Relaxed structures from a DFT study of B on C's site next to B on C's site in C (Fd-3m)

They can include metastable forms and reference structures, such as a clean host or a free molecule. Learned potentials proposed many of the starting structures, and made any amorphous part.

A periodic cell (B2C254), relaxed in r2SCAN:
256
Lattice="-7.1201 7.1201 7.1201 7.1201 -7.1201 7.1201 7.1201 7.1201 -7.1201" pbc="T T T"
C 6.228 6.231 -6.229
C 5.338 7.121 -5.338
C 6.224 4.445 -4.446
C 9.789 4.448 -4.449
C 4.448 6.23 -4.449
C 7.996 6.217 -4.397
C 6.227 8.01 -4.449
C 7.119 3.557 -3.557
C 10.68 3.558 -3.559
C 5.336 5.34 -3.557
C 5.337 8.901 -3.559
C 8.895 5.326 -3.545
C 7.105 7.116 -3.545
C 6.229 2.668 -2.67
C 9.789 2.668 -2.669
C 8.01 4.441 -2.66
C 4.448 4.45 -2.67
C 6.22 6.231 -2.66
C 4.447 8.01 -2.669
C 3.56 1.78 -1.782
C 10.679 1.779 -1.78
C 5.339 3.56 -1.781
C 8.899 3.554 -1.774
C 3.558 5.343 -1.782
C 7.118 5.339 -1.776
C 1.779 7.12 -1.78
C 5.333 7.12 -1.774
C 3.558 8.899 -1.78
C 2.669 0.89 -0.891
C 9.789 0.889 -0.889
C 13.344 0.894 -0.895
C 4.45 2.671 -0.893
C 8.01 2.667 -0.888
C 11.568 2.67 -0.889
C 6.229 4.45 -0.888
C 9.789 4.444 -0.884
C 2.669 4.456 -0.895
C 0.89 6.231 -0.89
C 4.446 6.231 -0.888
C 8.008 6.229 -0.888
C 2.669 8.01 -0.889
C 6.223 8.01 -0.884
C 0.89 9.789 -0.89
C 4.449 9.789 -0.889
C 2.673 11.565 -0.895
C 7.121 0 0
C 10.679 0 0.001
C 1.775 1.795 -0.014
C 5.348 1.779 -0.009
C 8.899 1.778 0.002
C 12.456 1.782 0
C 3.558 3.569 -0.009
C 7.12 3.56 0.001
C 10.678 3.558 0.003
C 1.779 5.342 0
C 5.339 5.341 0.001
C 8.899 5.339 0.002
C 0 7.12 0.002
C 3.557 7.12 0.002
C 7.118 7.12 0.002
C 1.779 8.899 0.001
C 5.337 8.899 0.003
C 3.561 10.677 0
C 1.778 12.448 -0.012
C 6.231 -0.891 0.89
C 9.789 -0.89 0.891
C 0.876 0.943 0.877
C 4.463 0.894 0.876
C 8.01 0.889 0.891
C 11.568 0.89 0.89
C 2.673 2.684 0.876
C 6.232 2.67 0.888
C 9.789 2.668 0.892
C 0.888 4.452 0.89
C 4.449 4.453 0.888
C 8.01 4.45 0.891
C -0.891 6.231 0.891
C 2.668 6.231 0.891
C 6.229 6.231 0.891
C 0.89 8.01 0.891
C 4.448 8.01 0.892
C -0.891 9.789 0.891
C 2.669 9.789 0.89
C 0.89 11.569 0.892
B 1.65 -0.129 1.652
C 3.572 1.793 1.728
C 7.121 -1.781 1.78
C 10.679 -1.78 1.781
C 5.341 0 1.78
C 8.899 0 1.781
C -0.015 1.795 1.776
C 7.12 1.78 1.78
C 10.678 1.78 1.781
C 1.779 3.562 1.78
C 5.344 3.565 1.777
C 8.899 3.56 1.781
C -0.002 5.342 1.78
C 3.559 5.341 1.78
C 7.12 5.341 1.78
C -1.781 7.12 1.78
C 1.779 7.12 1.781
C 5.339 7.12 1.781
C -0.001 8.899 1.781
C 3.559 8.899 1.781
C 1.78 10.679 1.782
C -0.013 12.448 1.78
C 9.789 -2.67 2.67
C 4.463 -0.905 2.675
C 8.01 -0.89 2.67
C 6.23 0.889 2.669
C 9.789 0.89 2.67
C 0.874 2.684 2.675
C 4.461 2.682 2.671
C 8.01 2.67 2.67
C 11.567 2.671 2.67
C -0.897 4.456 2.671
C 2.668 4.451 2.669
C 6.232 4.453 2.67
C 0.889 6.231 2.67
C 4.449 6.23 2.67
C -0.891 8.01 2.67
C 2.669 8.01 2.67
C 0.889 9.789 2.671
C 4.45 9.788 2.67
B 2.798 1.018 2.799
C 10.679 -3.56 3.56
C 5.348 -1.789 3.56
C 8.899 -1.779 3.559
C 3.572 -0.053 3.574
C 7.12 0 3.561
C 10.678 0.001 3.56
C 1.726 1.793 3.573
C 5.34 1.779 3.559
C 8.899 1.779 3.56
C -0.01 3.569 3.56
C 3.558 3.561 3.559
C 7.12 3.56 3.56
C 10.678 3.56 3.56
C -1.783 5.343 3.559
C 1.779 5.341 3.561
C 5.339 5.341 3.56
C 0 7.12 3.559
C 3.558 7.12 3.56
C -1.781 8.899 3.56
C 1.78 8.899 3.56
C 5.339 8.899 3.56
C 9.789 -4.449 4.449
C 8.01 -2.668 4.448
C 9.789 -0.889 4.449
C 9.789 2.669 4.449
C 8.01 4.45 4.45
C -2.671 4.45 4.449
C -4.451 6.23 4.45
C -0.889 6.231 4.448
C 6.229 6.231 4.45
C -2.67 8.01 4.449
C 0.891 8.01 4.449
C 4.448 8.01 4.449
C 4.45 -2.674 4.452
C 2.673 -0.905 4.464
C 6.232 -0.892 4.451
C 0.874 0.894 4.464
C 4.461 0.89 4.463
C 8.01 0.89 4.45
C -0.895 2.671 4.452
C 2.67 2.682 4.463
C 6.231 2.671 4.451
C 0.887 4.453 4.451
C 4.45 4.452 4.451
C 2.669 6.23 4.45
C 7.119 -5.338 5.337
C 5.339 -3.561 5.341
C 8.899 -3.555 5.335
C 3.558 -1.789 5.35
C 7.121 -1.78 5.34
C 1.779 0 5.342
C 5.344 -0.004 5.346
C -0.01 1.779 5.35
C 3.558 1.779 5.342
C 7.12 1.779 5.341
C -1.782 3.56 5.341
C 1.775 3.565 5.346
C 5.338 3.559 5.34
C 8.899 3.557 5.337
C -3.559 5.34 5.337
C -0.001 5.341 5.34
C 3.558 5.341 5.341
C 7.118 5.339 5.338
C -5.34 7.121 5.339
C -1.775 7.12 5.335
C 1.779 7.12 5.34
C 5.336 7.12 5.337
C 0.002 8.899 5.339
C 8.01 -4.441 6.221
C 6.229 -2.669 6.23
C 4.449 -0.893 6.234
C 2.668 0.889 6.232
C 6.232 0.89 6.234
C 0.887 2.67 6.234
C 4.45 2.671 6.233
C -0.89 4.45 6.23
C 2.669 4.453 6.234
C 6.23 4.451 6.231
C -6.23 6.231 6.229
C -2.662 6.231 6.221
C 0.89 6.231 6.231
C 4.448 6.231 6.23
C -0.885 8.01 6.225
C 7.118 -3.557 7.119
C 5.339 -1.78 7.122
C 3.559 0 7.121
C 1.779 1.78 7.121
C 5.339 1.779 7.121
C -0.001 3.56 7.122
C 3.558 3.56 7.121
C 7.118 3.558 7.12
C -1.777 5.339 7.119
C 1.779 5.341 7.122
C 5.337 5.339 7.12
C -3.546 7.116 7.107
C 7.107 7.119 7.108
C 6.22 -4.441 8.011
C 4.446 -2.668 8.012
C 2.668 -0.89 8.011
C 0.889 0.889 8.011
C 4.449 0.89 8.011
C -0.889 2.667 8.012
C 2.669 2.67 8.011
C -2.662 4.441 8.011
C 4.448 4.45 8.011
C 0.89 4.45 8.011
C -4.398 6.217 7.997
C 5.333 -3.555 8.9
C 3.557 -1.779 8.901
C 1.779 0 8.9
C 0 1.778 8.901
C 3.558 1.779 8.9
C -1.775 3.554 8.9
C 1.779 3.56 8.901
C 5.336 3.557 8.9
C -3.546 5.326 8.896
C 2.669 -2.67 9.79
C 0.89 -0.89 9.791
C 4.448 -0.889 9.79
C -0.891 0.889 9.79
C 2.669 0.89 9.791
C 0.891 2.668 9.79
C 4.448 2.669 9.791
C -0.885 4.444 9.791
C 1.779 -1.78 10.68
C -0.001 0 10.68
C 3.559 0.001 10.68
C 1.78 1.78 10.68
C 0.002 3.558 10.679
C 0.889 0.89 11.57
C -0.891 2.67 11.569

A periodic cell (B2C254, charge -1, net moment 1 μB), relaxed in r2SCAN:
256
Lattice="-7.1201 7.1201 7.1201 7.1201 -7.1201 7.1201 7.1201 7.1201 -7.1201" pbc="T T T"
C 6.23 6.232 -6.228
C 7.11 5.331 -5.331
C 5.339 7.121 -5.339
C 4.449 6.23 -4.45
C 7.988 6.209 -4.413
C 7.118 3.557 -3.558
C 10.679 3.56 -3.56
C 5.336 5.339 -3.558
C 5.338 8.9 -3.56
C 8.893 5.331 -3.548
C 7.11 7.114 -3.548
C 6.229 2.669 -2.67
C 9.789 2.669 -2.669
C 8.011 4.442 -2.662
C 4.448 4.45 -2.67
C 6.221 6.232 -2.662
C 4.448 8.01 -2.669
C 3.559 1.78 -1.78
C 10.678 1.78 -1.78
C 5.339 3.56 -1.78
C 8.898 3.555 -1.775
C 3.557 5.343 -1.781
C 7.118 5.339 -1.777
C 1.779 7.121 -1.78
C 5.334 7.119 -1.775
C 3.559 8.899 -1.78
C 2.669 0.89 -0.889
C 9.789 0.89 -0.889
C 4.45 2.671 -0.892
C 8.01 2.667 -0.888
C 11.568 2.67 -0.889
C 9.79 4.445 -0.885
C 2.67 4.455 -0.894
C 6.229 4.45 -0.889
C 0.89 6.23 -0.889
C 4.446 6.231 -0.888
C 2.668 8.01 -0.889
C 6.224 8.011 -0.885
C 0.889 9.79 -0.89
C 4.448 9.789 -0.889
C 2.669 11.563 -0.897
C 7.12 0 0
C 10.679 0 0.001
C 14.23 0.009 -0.009
C 1.773 1.791 -0.009
C 5.347 1.778 -0.007
C 8.899 1.778 0.002
C 12.456 1.782 -0.001
C 3.557 3.568 -0.007
C 7.12 3.56 0.001
C 10.678 3.558 0.003
C 1.779 5.341 0
C 5.339 5.341 0.001
C 8.899 5.339 0.001
C 0.001 7.121 0.003
C 3.557 7.12 0.002
C 7.118 7.12 0.001
C 1.779 8.9 0.001
C 5.337 8.899 0.003
C 0 10.68 0.001
C 3.561 10.677 -0.001
C 1.787 12.451 -0.009
C 6.229 -0.89 0.891
C 9.789 -0.889 0.891
C 0.867 0.926 0.869
C 4.458 0.896 0.879
C 8.009 0.89 0.891
C 11.569 0.89 0.891
C 2.675 2.679 0.879
C 6.232 2.671 0.889
C 9.789 2.669 0.892
C 0.889 4.451 0.891
C 4.45 4.453 0.889
C 8.01 4.451 0.891
C -0.891 6.23 0.891
C 2.668 6.23 0.891
C 6.229 6.231 0.891
C 0.89 8.01 0.891
C 4.447 8.01 0.892
C -0.892 9.79 0.891
C 2.669 9.79 0.891
C 0.89 11.571 0.892
B 1.713 -0.065 1.715
C 3.58 1.801 1.744
C 7.12 -1.781 1.78
C 10.679 -1.78 1.781
C 5.338 0 1.78
C 8.899 0 1.781
C -0.011 1.792 1.774
C 7.119 1.78 1.78
C 10.679 1.78 1.781
C 1.779 3.559 1.78
C 5.346 3.567 1.78
C 8.899 3.56 1.781
C -0.002 5.341 1.78
C 3.559 5.34 1.78
C 7.121 5.342 1.781
C -1.781 7.121 1.78
C 1.779 7.12 1.781
C 5.339 7.12 1.781
C -0.001 8.9 1.781
C 3.558 8.9 1.781
C 1.78 10.681 1.781
C 2.669 -2.669 2.67
C 9.789 -2.67 2.67
C 4.458 -0.902 2.677
C 8.009 -0.89 2.67
C -0.891 0.89 2.67
C 6.228 0.889 2.67
C 9.789 0.89 2.67
B 2.734 0.955 2.736
C 0.877 2.679 2.677
C 4.458 2.679 2.662
C 8.009 2.67 2.67
C 11.568 2.671 2.671
C 2.668 4.449 2.67
C -0.896 4.455 2.671
C 6.233 4.454 2.669
C 0.889 6.23 2.67
C 4.449 6.23 2.67
C -0.891 8.01 2.67
C 2.669 8.01 2.67
C 6.229 8.01 2.671
C 0.889 9.79 2.671
C 4.449 9.789 2.671
C -0.898 11.563 2.67
C 10.678 -3.561 3.56
C 5.347 -1.787 3.559
C 8.899 -1.779 3.559
C 3.58 -0.036 3.582
C 7.119 0 3.56
C 10.679 0 3.56
C 1.742 1.801 3.582
C 5.338 1.779 3.559
C 8.899 1.779 3.56
C -0.009 3.568 3.559
C 3.557 3.559 3.559
C 7.119 3.561 3.56
C 10.679 3.56 3.56
C -1.783 5.343 3.559
C 1.779 5.34 3.56
C 5.339 5.341 3.56
C 0 7.12 3.559
C 3.558 7.12 3.56
C -1.782 8.899 3.56
C 1.779 8.9 3.56
C 5.338 8.9 3.56
C 6.229 -4.451 4.449
C 9.789 -4.45 4.45
C 8.01 -2.668 4.448
C 9.789 -0.888 4.449
C 6.229 2.669 4.45
C 9.788 2.668 4.448
C 4.448 4.45 4.45
C -2.672 4.45 4.449
C -0.889 6.231 4.448
C -2.671 8.01 4.449
C 0.89 8.01 4.449
C 4.447 8.01 4.448
C 4.45 -2.673 4.452
C 2.675 -0.901 4.46
C 6.232 -0.892 4.452
C 0.877 0.896 4.46
C 4.458 0.881 4.46
C 8.009 0.89 4.45
C -0.894 2.671 4.452
C 2.66 2.679 4.46
C 8.009 4.449 4.45
C 0.887 4.453 4.452
C -4.451 6.23 4.45
C 2.669 6.23 4.45
C 6.228 6.23 4.45
C 7.118 -5.338 5.338
C 5.339 -3.561 5.34
C 8.898 -3.555 5.336
C 3.557 -1.787 5.348
C 7.12 -1.78 5.34
C 1.779 0 5.34
C 5.346 0 5.348
C -0.009 1.778 5.348
C 3.557 1.779 5.34
C 7.119 1.78 5.341
C -1.782 3.56 5.34
C 1.779 3.567 5.348
C 5.338 3.56 5.34
C 8.9 3.556 5.337
C -3.559 5.339 5.338
C -0.001 5.341 5.34
C 3.559 5.341 5.341
C 7.12 5.341 5.341
C -5.34 7.121 5.341
C -1.776 7.119 5.336
C 1.779 7.12 5.34
C 5.335 7.121 5.337
C 0.001 8.899 5.339
C 8.011 -4.443 6.223
C 6.229 -2.669 6.231
C 0.889 -0.89 6.231
C 4.45 -0.892 6.233
C 2.668 0.889 6.23
C 6.233 0.889 6.234
C 0.887 2.671 6.233
C 4.448 2.669 6.23
C -0.89 4.45 6.231
C 2.668 4.454 6.234
C 6.229 4.451 6.231
C -6.23 6.231 6.231
C -2.664 6.232 6.223
C 0.889 6.231 6.231
C 4.448 6.23 6.23
C -0.886 8.011 6.226
C 6.222 8.01 6.223
C 7.118 -3.557 7.119
C 5.339 -1.78 7.122
C 3.559 0 7.121
C 1.779 1.78 7.121
C 5.339 1.78 7.121
C -0.001 3.56 7.122
C 3.559 3.561 7.121
C -1.779 5.339 7.119
C 1.779 5.342 7.123
C 5.339 5.341 7.121
C -3.55 7.114 7.111
C 6.221 -4.443 8.012
C 4.446 -2.668 8.012
C 2.668 -0.89 8.011
C 0.889 0.89 8.011
C 4.449 0.89 8.01
C -0.889 2.667 8.012
C 2.669 2.67 8.01
C -2.664 4.442 8.012
C 4.448 4.449 8.011
C 0.889 4.451 8.011
C -4.415 6.209 7.989
C 5.334 -3.555 8.9
C 3.557 -1.779 8.9
C 1.779 0 8.901
C 0 1.778 8.9
C 3.558 1.779 8.901
C -1.776 3.555 8.9
C 1.779 3.56 8.9
C 5.335 3.556 8.902
C -3.55 5.331 8.894
C 2.668 -2.67 9.791
C 0.89 -0.889 9.791
C 4.447 -0.888 9.791
C 2.669 0.89 9.79
C 0.89 2.669 9.791
C 4.447 2.668 9.79
C -0.886 4.445 9.791
C 1.779 -1.78 10.681
C -0.001 0 10.681
C 3.558 0 10.68
C 1.779 1.78 10.68
C 0.001 3.558 10.679
C 0.889 0.89 11.571

A periodic cell (B2C254, charge -2), relaxed in r2SCAN:
256
Lattice="-7.1201 7.1201 7.1201 7.1201 -7.1201 7.1201 7.1201 7.1201 -7.1201" pbc="T T T"
C 6.233 6.231 -6.228
C 7.116 5.336 -5.331
C 5.341 7.12 -5.339
C 4.449 6.23 -4.45
C 7.981 6.215 -4.422
C 7.119 3.559 -3.559
C 10.676 3.555 -3.555
C 5.337 5.339 -3.558
C 8.89 5.336 -3.557
C 3.559 7.119 -3.56
C 5.339 8.899 -3.561
C 7.108 7.108 -3.549
C 6.229 2.67 -2.67
C 9.79 2.666 -2.666
C 8.012 4.446 -2.665
C 4.448 4.451 -2.67
C 2.669 6.23 -2.67
C 6.219 6.234 -2.659
C 4.448 8.01 -2.668
C 3.555 1.784 -1.785
C 7.12 1.779 -1.779
C 10.678 1.778 -1.778
C 5.338 3.56 -1.779
C 8.898 3.556 -1.776
C 3.558 5.34 -1.778
C 7.117 5.339 -1.777
C 1.779 7.12 -1.779
C 5.333 7.118 -1.774
C 3.559 8.899 -1.781
C 2.678 0.894 -0.892
C 6.231 0.891 -0.891
C 9.789 0.889 -0.888
C 4.449 2.671 -0.89
C 8.01 2.669 -0.888
C 11.568 2.67 -0.889
C 2.669 4.45 -0.889
C 6.229 4.451 -0.889
C 0.89 6.23 -0.888
C 4.445 6.231 -0.886
C 2.668 8.01 -0.889
C 6.228 8.01 -0.888
C 4.448 9.79 -0.888
C 2.657 11.559 -0.901
C 7.118 0 0
C 10.679 0 0.001
C 1.77 1.783 -0.003
C 5.344 1.784 0.004
C 8.899 1.779 0.002
C 12.457 1.782 0
C 3.557 3.558 0.002
C 7.121 3.561 0.002
C 1.779 5.34 0.001
C 5.338 5.34 0.002
C 0 7.12 0.002
C 3.557 7.12 0.002
C 7.119 7.119 0
C 1.779 8.901 0
C 1.763 12.432 -0.028
C 6.227 -0.89 0.89
C 9.789 -0.889 0.891
C 0.861 0.918 0.875
C 4.452 0.894 0.882
C 8.009 0.889 0.891
C 11.57 0.89 0.891
C 2.668 2.666 0.892
C 6.233 2.674 0.889
C 9.789 2.67 0.891
C 0.889 4.449 0.891
C 4.449 4.45 0.891
C 8.01 4.451 0.89
C -0.891 6.23 0.891
C 2.668 6.23 0.891
C 6.229 6.23 0.891
C 0.89 8.01 0.891
C 4.449 8.01 0.891
C 2.669 9.792 0.89
C 0.885 11.567 0.882
C 7.118 -1.78 1.78
C 10.679 -1.779 1.78
B 1.758 0.021 1.801
C 5.335 -0.001 1.779
C 8.899 -0.001 1.78
C -0.012 1.791 1.769
C 3.563 1.783 1.789
C 7.119 1.78 1.78
C 10.679 1.78 1.78
C 1.779 3.558 1.781
C 5.343 3.564 1.782
C 8.899 3.56 1.78
C -0.001 5.34 1.78
C 3.558 5.34 1.78
C 7.12 5.341 1.781
C -1.781 7.12 1.78
C 1.779 7.12 1.78
C 5.339 7.12 1.78
C -0.001 8.9 1.78
C 3.559 8.901 1.78
C 1.78 10.684 1.779
C 2.678 -2.673 2.674
C 6.231 -2.672 2.671
C 9.789 -2.669 2.669
C 4.452 -0.899 2.674
C 8.009 -0.89 2.67
C -0.891 0.89 2.671
C 2.684 0.918 2.698
C 6.227 0.888 2.669
C 9.788 0.888 2.669
C 0.889 2.67 2.671
C 4.453 2.675 2.667
C 8.009 2.669 2.669
C 2.669 4.449 2.67
C -0.892 4.451 2.67
C 6.23 4.452 2.669
C 9.788 4.45 2.671
C -2.672 6.231 2.671
C 0.891 6.23 2.669
C 4.448 6.23 2.669
C -0.89 8.01 2.669
C 2.669 8.01 2.67
C 0.89 9.792 2.669
C 4.451 9.788 2.671
C -0.896 11.566 2.667
C 7.12 -3.56 3.56
C 10.678 -3.559 3.559
C 5.344 -1.777 3.565
C 8.899 -1.779 3.559
C 3.563 0.009 3.563
C 7.119 0 3.56
C 1.791 1.791 3.571
C 5.34 1.78 3.561
C 8.9 1.776 3.557
C 0 3.56 3.559
C 3.56 3.562 3.562
C 7.119 3.56 3.56
C 10.679 3.559 3.559
C -1.78 5.34 3.559
C 1.779 5.34 3.56
C 5.338 5.341 3.559
C -3.561 7.12 3.561
C 0.002 7.119 3.557
C 3.558 7.12 3.559
C -1.781 8.9 3.559
C 1.779 8.9 3.56
C 5.339 8.899 3.56
C 9.79 -4.446 4.447
C 8.01 -2.668 4.449
C 2.668 -0.889 4.446
C 8.009 0.889 4.449
C 6.229 2.669 4.45
C 9.787 2.664 4.444
C 8.008 4.448 4.448
C -0.885 6.232 4.445
C 6.225 6.229 4.447
C -2.669 8.011 4.448
C 0.89 8.01 4.449
C 4.447 8.009 4.449
C 6.229 -4.451 4.45
C 4.449 -2.67 4.451
C 6.233 -0.891 4.454
C 0.889 0.89 4.45
C 4.453 0.887 4.455
C -0.891 2.67 4.45
C 2.665 2.68 4.461
C -2.672 4.451 4.451
C 0.889 4.451 4.452
C 4.448 4.451 4.45
C -4.451 6.23 4.453
C 2.669 6.23 4.45
C 7.119 -5.34 5.34
C 5.338 -3.56 5.341
C 8.898 -3.556 5.337
C 3.557 -1.778 5.339
C 7.121 -1.779 5.342
C 1.779 0 5.338
C 5.343 0.001 5.344
C 0 1.779 5.34
C 3.56 1.782 5.343
C 7.119 1.779 5.341
C 8.903 3.55 5.33
C -1.781 3.56 5.341
C 1.781 3.566 5.347
C 5.339 3.561 5.341
C -3.561 5.34 5.341
C 0 5.34 5.339
C 3.559 5.341 5.342
C 7.114 5.343 5.336
C -5.34 7.119 5.345
C -1.771 7.116 5.33
C 1.779 7.12 5.341
C 5.335 7.121 5.337
C 8.012 -4.445 6.226
C 2.669 -2.67 6.23
C 6.229 -2.669 6.231
C 0.889 -0.89 6.23
C 4.449 -0.89 6.23
C 2.669 0.89 6.23
C 6.23 0.889 6.232
C 0.889 2.671 6.232
C 4.448 2.67 6.232
C 8.008 2.668 6.229
C 6.228 4.45 6.23
C -0.891 4.451 6.232
C 2.668 4.454 6.234
C -2.66 6.242 6.22
C 0.889 6.231 6.231
C 4.449 6.23 6.231
C 8.005 6.221 6.228
C 6.224 8.007 6.226
C 7.116 -7.111 7.117
C 3.558 -3.559 7.12
C 7.117 -3.558 7.12
C 1.779 -1.779 7.12
C 5.338 -1.779 7.12
C 3.558 0 7.12
C -1.78 1.779 7.121
C 1.779 1.78 7.12
C 5.338 1.778 7.122
C -3.561 3.56 7.12
C 0 3.559 7.121
C 3.559 3.561 7.122
C 7.114 3.555 7.124
C -1.782 5.34 7.12
C 1.779 5.342 7.122
C 5.341 5.342 7.122
C -3.533 7.135 7.093
C 6.219 -4.44 8.014
C 4.445 -2.666 8.011
C 2.668 -0.889 8.01
C 0.891 0.888 8.011
C 4.448 0.889 8.01
C -0.885 2.664 8.013
C 2.669 2.67 8.011
C 6.225 2.666 8.009
C -2.66 4.439 8.022
C 0.889 4.45 8.011
C 4.449 4.45 8.011
B -4.43 6.209 7.99
C 5.333 -3.554 8.898
C 3.557 -1.778 8.9
C 1.779 -0.001 8.901
C 0.002 1.776 8.9
C 3.558 1.779 8.901
C -1.771 3.55 8.897
C 1.779 3.56 8.9
C 5.335 3.556 8.902
C -3.533 5.312 8.916
C 4.448 -4.449 9.79
C 0.89 -0.89 9.791
C -0.89 0.889 9.791
C 2.669 0.889 9.791
C 0.89 2.669 9.791
C 4.447 2.669 9.789
C 1.779 -1.78 10.681
C -0.001 0 10.681
C 1.779 1.78 10.681
C 0.89 0.888 11.572
